Relaxed structures: P-3m1 Ta2C(0001) on P-3m1 HfTe2(0001)

7 cells of Ta2C(0001) on 4 of HfTe2(0001), with [41-50] along [11-20]; the film is strained by −3.4% and −3.4% in the plane and +2.5% along its normal. The learned potential PET-MAD placed the film on the substrate, for up to three pairs of terminations. DFT then relaxed up to 6 Å on each side of the interface, with the rest of the substrate held and the rest of the film rigid, and the same atoms of each slab alone.

The interface (21 C, 8 Hf, 42 Ta and 16 Te atoms), relaxed in r2SCAN+rVV10:
87
Lattice="7.9281 0 0 -3.9641 6.8659 0 0 0 40.32" pbc="T T F"
Te 1.979 1.141 7.368
Te 5.943 1.141 7.368
Te -0.003 4.574 7.368
Te 3.961 4.574 7.368
Hf 1.978 3.424 9.122
Hf 5.942 3.424 9.122
Hf -0.004 6.857 9.122
Hf 3.96 6.857 9.122
Te -0.004 2.288 10.87
Te 3.96 2.288 10.87
Te -1.986 5.721 10.87
Te 1.978 5.721 10.87
Te 1.976 1.135 14.092
Te 5.978 1.173 14.197
Te 3.941 4.515 14.15
Te -0.079 4.602 14.18
Hf 1.864 3.393 15.832
Hf -3.913 6.784 15.83
Hf 3.938 0.105 15.868
Hf 5.898 3.456 15.939
Te 1.96 5.717 17.499
Te -0.031 2.182 17.737
Te -1.939 5.759 17.745
Te 3.832 2.344 17.767
Ta 3.694 0.799 20.212
Ta 1.409 2.79 20.178
Ta -3.129 6.672 20.209
Ta 6.504 1.8 20.294
Ta 4.257 3.75 20.29
Ta -0.864 4.714 20.292
Ta 1.979 5.711 20.266
C 5.37 0.477 21.53
C 0.285 1.465 21.497
C 3.114 2.427 21.502
C 0.845 4.392 21.526
C 3.678 5.386 21.534
C -1.431 6.359 21.503
C 5.941 3.418 21.561
Ta 7.076 0.149 22.799
Ta 1.976 1.129 22.761
Ta 4.802 2.107 22.813
Ta -0.279 3.086 22.81
Ta 2.545 4.064 22.793
Ta -2.552 5.06 22.82
Ta 0.277 6.03 22.797
Ta 3.675 0.801 25.268
Ta 6.506 1.782 25.268
Ta 1.409 2.763 25.268
Ta 4.241 3.744 25.268
Ta -0.856 4.725 25.268
Ta 1.976 5.705 25.268
Ta -3.121 6.686 25.268
C 5.374 0.475 26.562
C 0.277 1.456 26.562
C 3.108 2.437 26.562
C 5.94 3.418 26.562
C 0.843 4.399 26.562
C 3.675 5.38 26.562
C -1.422 6.36 26.562
Ta 7.073 0.149 27.856
Ta 1.977 1.13 27.856
Ta 4.808 2.111 27.856
Ta -0.288 3.091 27.856
Ta 2.543 4.072 27.856
Ta -2.554 5.053 27.856
Ta 0.278 6.034 27.856
Ta 3.672 0.804 30.31
Ta 6.504 1.785 30.31
Ta 1.407 2.766 30.31
Ta 4.239 3.747 30.31
Ta -0.858 4.728 30.31
Ta 1.973 5.708 30.31
Ta -3.123 6.689 30.31
C 5.371 0.478 31.615
C 0.274 1.459 31.615
C 3.106 2.44 31.615
C 5.937 3.421 31.615
C 0.841 4.401 31.615
C 3.672 5.382 31.615
C -1.424 6.363 31.615
Ta 7.07 0.15 32.918
Ta 1.974 1.131 32.918
Ta 4.805 2.112 32.918
Ta -0.292 3.092 32.918
Ta 2.54 4.073 32.918
Ta -2.557 5.054 32.918
Ta 0.275 6.035 32.918

The strained slab of P-3m1 Ta2C(0001) alone (21 C and 42 Ta atoms), relaxed in r2SCAN+rVV10:
63
Lattice="7.9281 0 0 -3.9641 6.8659 0 0 0 25.92" pbc="T T F"
Ta 3.669 0.802 6.657
Ta 6.501 1.783 6.657
Ta 1.404 2.764 6.657
Ta 4.235 3.745 6.657
Ta -0.861 4.726 6.657
Ta 1.97 5.707 6.657
Ta -3.126 6.688 6.657
C 5.372 0.468 7.92
C 0.275 1.448 7.92
C 3.107 2.429 7.92
C 5.938 3.41 7.92
C 0.842 4.391 7.92
C 3.673 5.372 7.92
C -1.424 6.353 7.92
Ta 7.077 0.136 9.191
Ta 1.98 1.117 9.191
Ta 4.811 2.098 9.191
Ta -0.285 3.079 9.191
Ta 2.546 4.06 9.191
Ta -2.55 5.04 9.191
Ta 0.281 6.021 9.191
Ta 3.668 0.804 11.666
Ta 6.499 1.785 11.666
Ta 1.402 2.766 11.666
Ta 4.234 3.747 11.666
Ta -0.863 4.728 11.666
Ta 1.969 5.708 11.666
Ta -3.128 6.689 11.666
C 5.367 0.478 12.961
C 0.27 1.459 12.961
C 3.102 2.44 12.961
C 5.933 3.421 12.961
C 0.836 4.402 12.961
C 3.668 5.382 12.961
C -1.429 6.363 12.961
Ta 7.067 0.152 14.254
Ta 1.97 1.133 14.254
Ta 4.801 2.113 14.254
Ta -0.295 3.094 14.254
Ta 2.536 4.075 14.254
Ta -2.56 5.056 14.254
Ta 0.271 6.037 14.254
Ta 3.665 0.807 16.708
Ta 6.497 1.788 16.708
Ta 1.4 2.769 16.708
Ta 4.232 3.75 16.708
Ta -0.865 4.731 16.708
Ta 1.967 5.711 16.708
Ta -3.13 6.692 16.708
C 5.364 0.481 18.013
C 0.268 1.462 18.013
C 3.099 2.442 18.013
C 5.931 3.423 18.013
C 0.834 4.404 18.013
C 3.665 5.385 18.013
C -1.431 6.366 18.013
Ta 7.063 0.153 19.316
Ta 1.967 1.133 19.316
Ta 4.798 2.114 19.316
Ta -0.299 3.095 19.316
Ta 2.533 4.076 19.316
Ta -2.564 5.057 19.316
Ta 0.268 6.038 19.316
